Relaxed point defects in PtSi (Pnma)

Each is one defect in a periodic cell, named by the atoms that it adds and removes. Nearby atoms may have rearranged, and its site needn't be the most stable one. Unless it was free, the lattice is the bulk crystal's, which may come from another functional.

One Pt vacancy (Pt31Si32), relaxed in r2SCAN:
63
Lattice="-5.6152 7.2212 -5.9503 5.6152 7.2212 -5.9503 0 14.4424 -23.8013" pbc="T T T"
Pt -2.763 24.352 -31.571
Pt 2.84 24.371 -31.571
Pt 0.025 24.333 -30.911
Si -1.645 22.566 -30.172
Si 3.807 22.566 -30.234
Si 4.605 20.766 -27.258
Si -0.954 20.971 -27.299
Si 0.801 22.566 -26.543
Si -4.607 18.961 -26.284
Si 1.002 18.96 -26.273
Pt -2.744 20.767 -25.653
Pt 2.834 20.747 -25.639
Pt 0.044 17.137 -24.95
Pt 0.041 20.75 -24.906
Si 3.805 18.946 -24.295
Si -1.798 18.961 -24.307
Si -3.831 17.146 -23.296
Si 1.827 17.165 -23.314
Pt -0.032 15.345 -22.616
Pt -0.043 18.913 -22.638
Pt -2.911 15.345 -22.009
Pt 2.847 15.345 -22.037
Si 4.661 16.94 -21.349
Si -1.01 17.145 -21.308
Si 1.014 15.345 -20.325
Pt 2.872 17.144 -19.703
Pt -2.781 17.164 -19.689
Pt 0.04 13.523 -18.974
Pt 0.04 17.167 -18.974
Si -1.806 15.345 -18.36
Si 3.829 15.345 -18.339
Si -3.798 13.563 -17.378
Si 1.807 13.551 -17.369
Pt -0.053 11.568 -16.676
Pt -0.041 15.345 -16.682
Pt -2.85 11.793 -16.042
Pt 2.759 11.775 -16.048
Si -0.989 13.489 -15.38
Si 4.625 13.526 -15.37
Si -4.607 11.729 -14.384
Si 1.002 11.73 -14.373
Pt -2.776 13.541 -13.72
Pt 2.852 13.56 -13.72
Pt 0.041 9.94 -13.006
Pt 0.044 13.553 -13.049
Si -1.798 11.729 -12.406
Si 3.805 11.744 -12.395
Si -3.809 9.918 -11.419
Si 1.817 9.906 -11.427
Pt -0.03 8.124 -10.73
Pt -0.043 11.777 -10.737
Pt -2.838 8.124 -10.087
Pt 2.781 8.124 -10.082
Si -0.99 9.943 -9.419
Si -4.602 8.124 -8.429
Si 1.012 8.124 -8.43
Pt 0.025 6.357 -7.11
Si -3.788 6.304 -5.463
Si 1.784 6.323 -5.445
Pt -0.053 4.68 -4.776
Pt -2.85 4.454 -4.142
Pt 2.759 4.472 -4.147
Si -0.989 2.759 -3.479

One Si vacancy (Pt32Si31), relaxed in r2SCAN:
63
Lattice="-5.6152 7.2212 -5.9503 5.6152 7.2212 -5.9503 0 14.4424 -23.8013" pbc="T T T"
Pt -2.771 24.364 -31.554
Pt 2.851 24.365 -31.577
Pt 0.045 24.383 -30.916
Si -1.839 22.566 -30.188
Si 3.829 22.566 -30.249
Pt -0.005 22.566 -28.612
Si -1.042 20.811 -27.25
Si -4.621 19.007 -26.278
Si 1.005 18.981 -26.276
Pt -2.804 20.715 -25.615
Pt 2.846 20.763 -25.645
Pt 0.039 17.171 -24.965
Pt 0.034 20.783 -24.948
Si -1.815 18.96 -24.292
Si 3.816 18.953 -24.289
Si 1.752 17.12 -23.255
Si -3.795 17.154 -23.312
Pt -0.053 15.345 -22.675
Pt -0.063 18.958 -22.64
Pt -2.827 15.345 -21.994
Pt 2.753 15.345 -21.995
Si -0.882 13.609 -21.253
Si -0.882 17.081 -21.253
Si 4.573 17.1 -21.3
Si -4.602 15.345 -20.347
Si 0.994 18.904 -20.328
Pt -2.769 17.148 -19.695
Pt 2.811 17.197 -19.665
Pt -0.039 13.472 -18.957
Pt -0.039 17.218 -18.957
Si -1.752 15.345 -18.385
Si 3.735 15.345 -18.394
Si -3.805 13.545 -17.373
Si 1.788 13.552 -17.407
Pt -0.043 11.672 -16.653
Pt -0.041 15.345 -16.693
Pt -2.862 11.736 -16.042
Pt 2.76 11.758 -16.039
Si -0.997 13.523 -15.375
Si 4.596 13.54 -15.361
Si 1.005 11.709 -14.376
Pt -2.765 13.547 -13.726
Pt 2.844 13.547 -13.703
Pt 0.039 13.519 -13.064
Pt 0.034 9.908 -13.047
Si -1.815 11.73 -12.392
Si 3.816 11.737 -12.389
Si -3.827 9.917 -11.457
Si 1.81 9.924 -11.423
Pt -0.086 8.124 -10.75
Pt -0.063 11.732 -10.739
Pt -2.865 8.124 -10.086
Pt 2.757 8.124 -10.099
Si -1.019 9.929 -9.411
Si 4.619 9.946 -9.425
Si 0.99 8.124 -8.451
Si -4.618 8.124 -8.425
Pt 0.045 6.307 -7.115
Si 1.821 6.315 -5.461
Si -3.863 6.349 -5.404
Pt -0.043 4.576 -4.752
Pt -2.862 4.512 -4.141
Pt 2.76 4.49 -4.139
